Relaxed crystal structures

BeCN2 (I-42d), relaxed in r2SCAN+rVV10:
{"group": "I-42d", "cell": {"a": 7.668, "c": 5.064}, "sites": [["Be", "8d", 0.0535, 0.25, 0.125], ["C", "8d", 0.5608, 0.25, 0.125], ["N", "16e", 0.1988, 0.0697, 0.1474]]}

Zr(CN2)2 (Pbcn), relaxed in r2SCAN+rVV10:
{"group": "Pbcn", "cell": {"a": 9.863, "b": 7.253, "c": 5.814}, "sites": [["Zr", "4c", 0, 0.1422, 0.25], ["C", "8d", 0.2659, 0.3759, 0.3912], ["N", "8d", 0.1523, 0.332, 0.3439], ["N", "8d", 0.3832, 0.4236, 0.4403]]}

Th(CN2)2 (Fddd), relaxed in r2SCAN+rVV10:
{"group": "Fddd", "origin": 1, "cell": {"a": 11.331, "b": 10.832, "c": 5.936}, "sites": [["Th", "8a", 0, 0, 0], ["C", "16e", 0.624, 0, 0], ["N", "32h", 0.122, 0.0668, 0.334]]}

Hf(CN2)2 (Fddd), relaxed in r2SCAN+rVV10:
{"group": "Fddd", "origin": 1, "cell": {"a": 10.317, "b": 9.912, "c": 5.677}, "sites": [["Hf", "8a", 0, 0, 0], ["C", "16e", 0.6244, 0, 0], ["N", "32h", 0.1203, 0.0728, 0.327]]}

Hf(CN2)2 (P21/c), relaxed in r2SCAN+rVV10:
{"group": "P2_1/c", "cell": {"a": 9.868, "b": 5.567, "c": 5.831, "beta": 94.25}, "sites": [["Hf", "4e", 0.2687, 0.0519, 0.1954], ["C", "4e", 0.0274, 0.3046, 0.3627], ["C", "4e", 0.4658, 0.756, 0.4877], ["N", "4e", 0.1527, 0.2733, 0.4067], ["N", "4e", 0.9095, 0.3336, 0.3208], ["N", "4e", 0.3426, 0.7527, 0.4457], ["N", "4e", 0.5893, 0.7539, 0.531]]}
